Relaxed structures: Sr2TiO3F2

In Sr2TiO3F2, every Sr atom was replaced by Ca, Ba or Pb. Each began in the structure of Sr2TiO3F2, and the atoms and the lattice relaxed within its symmetry.

Sr2TiO3F2 (P4/nmm), relaxed in PBEsol (VASP):
{"group": "P4/nmm", "origin": 2, "cell": {"a": 3.767, "c": 15.613}, "sites": [["F", "2a", 0.25, 0.75, 0], ["F", "2c", 0.25, 0.25, 0.4433], ["O", "2c", 0.25, 0.25, 0.1511], ["O", "4f", 0.25, 0.75, 0.2952], ["Sr", "2c", 0.25, 0.25, 0.6033], ["Sr", "2c", 0.25, 0.25, 0.9032], ["Ti", "2c", 0.25, 0.25, 0.2632]]}

Ca2TiO3F2 (P4/nmm), unstable to distortion according to a learned potential, relaxed in PBEsol (VASP):
{"group": "P4/nmm", "origin": 2, "cell": {"a": 3.677, "c": 14.959}, "sites": [["Ca", "2c", 0.25, 0.25, 0.6011], ["Ca", "2c", 0.25, 0.25, 0.9093], ["F", "2a", 0.25, 0.75, 0], ["F", "2c", 0.25, 0.25, 0.4489], ["O", "2c", 0.25, 0.25, 0.1492], ["O", "4f", 0.25, 0.75, 0.304], ["Ti", "2c", 0.25, 0.25, 0.2674]]}

Ca2TiO3F2 (P4/nmm), unstable to distortion according to a learned potential, relaxed in r2SCAN (VASP):
{"group": "P4/nmm", "origin": 2, "cell": {"a": 3.689, "c": 15.082}, "sites": [["Ca", "2c", 0.25, 0.25, 0.601], ["Ca", "2c", 0.25, 0.25, 0.9093], ["F", "2a", 0.25, 0.75, 0], ["F", "2c", 0.25, 0.25, 0.4487], ["O", "2c", 0.25, 0.25, 0.1498], ["O", "4f", 0.25, 0.75, 0.3036], ["Ti", "2c", 0.25, 0.25, 0.2672]]}

Ba2TiO3F2 (P4/nmm), relaxed in PBEsol (VASP):
{"group": "P4/nmm", "origin": 2, "cell": {"a": 3.876, "c": 16.254}, "sites": [["Ba", "2c", 0.25, 0.25, 0.6054], ["Ba", "2c", 0.25, 0.25, 0.8973], ["F", "2a", 0.25, 0.75, 0], ["F", "2c", 0.25, 0.25, 0.4361], ["O", "2c", 0.25, 0.25, 0.1536], ["O", "4f", 0.25, 0.75, 0.2874], ["Ti", "2c", 0.25, 0.25, 0.2602]]}

Ba2TiO3F2 (P4/nmm), relaxed in r2SCAN (VASP):
{"group": "P4/nmm", "origin": 2, "cell": {"a": 3.901, "c": 16.424}, "sites": [["Ba", "2c", 0.25, 0.25, 0.6055], ["Ba", "2c", 0.25, 0.25, 0.8973], ["F", "2a", 0.25, 0.75, 0], ["F", "2c", 0.25, 0.25, 0.4361], ["O", "2c", 0.25, 0.25, 0.1544], ["O", "4f", 0.25, 0.75, 0.287], ["Ti", "2c", 0.25, 0.25, 0.2599]]}

Pb2TiO3F2 (P4/nmm), relaxed in PBEsol (VASP):
{"group": "P4/nmm", "origin": 2, "cell": {"a": 3.813, "c": 15.515}, "sites": [["F", "2a", 0.25, 0.75, 0], ["F", "2c", 0.25, 0.25, 0.4224], ["O", "2c", 0.25, 0.25, 0.1496], ["O", "4f", 0.25, 0.75, 0.2906], ["Pb", "2c", 0.25, 0.25, 0.6074], ["Pb", "2c", 0.25, 0.25, 0.8988], ["Ti", "2c", 0.25, 0.25, 0.263]]}

Pb2TiO3F2 (P4/nmm), relaxed in r2SCAN (VASP):
{"group": "P4/nmm", "origin": 2, "cell": {"a": 3.837, "c": 15.583}, "sites": [["F", "2a", 0.25, 0.75, 0], ["F", "2c", 0.25, 0.25, 0.4186], ["O", "2c", 0.25, 0.25, 0.1499], ["O", "4f", 0.25, 0.75, 0.2899], ["Pb", "2c", 0.25, 0.25, 0.6088], ["Pb", "2c", 0.25, 0.25, 0.8994], ["Ti", "2c", 0.25, 0.25, 0.263]]}

Ca2TiO3F2 (P4/nmm), held on the lattice of Sr2TiO3F2, relaxed in HSE06 (VASP):
{"group": "P4/nmm", "origin": 2, "cell": {"a": 3.776, "c": 15.814}, "sites": [["Ca", "2c", 0.25, 0.25, 0.6021], ["Ca", "2c", 0.25, 0.25, 0.9105], ["F", "2a", 0.25, 0.75, 0], ["F", "2c", 0.25, 0.25, 0.4513], ["O", "2c", 0.25, 0.25, 0.1584], ["O", "4f", 0.25, 0.75, 0.3046], ["Ti", "2c", 0.25, 0.25, 0.2707]]}

Ca2TiO3F2 (P4/nmm), held on the lattice of Sr2TiO3F2, relaxed in PBEsol (VASP):
{"group": "P4/nmm", "origin": 2, "cell": {"a": 3.767, "c": 15.613}, "sites": [["Ca", "2c", 0.25, 0.25, 0.6016], ["Ca", "2c", 0.25, 0.25, 0.9107], ["F", "2a", 0.25, 0.75, 0], ["F", "2c", 0.25, 0.25, 0.4509], ["O", "2c", 0.25, 0.25, 0.1564], ["O", "4f", 0.25, 0.75, 0.3055], ["Ti", "2c", 0.25, 0.25, 0.271]]}

Ca2TiO3F2 (P4/nmm), held on the lattice of Sr2TiO3F2, relaxed in r2SCAN (VASP):
{"group": "P4/nmm", "origin": 2, "cell": {"a": 3.782, "c": 15.733}, "sites": [["Ca", "2c", 0.25, 0.25, 0.6015], ["Ca", "2c", 0.25, 0.25, 0.9106], ["F", "2a", 0.25, 0.75, 0], ["F", "2c", 0.25, 0.25, 0.4507], ["O", "2c", 0.25, 0.25, 0.1568], ["O", "4f", 0.25, 0.75, 0.3051], ["Ti", "2c", 0.25, 0.25, 0.2707]]}
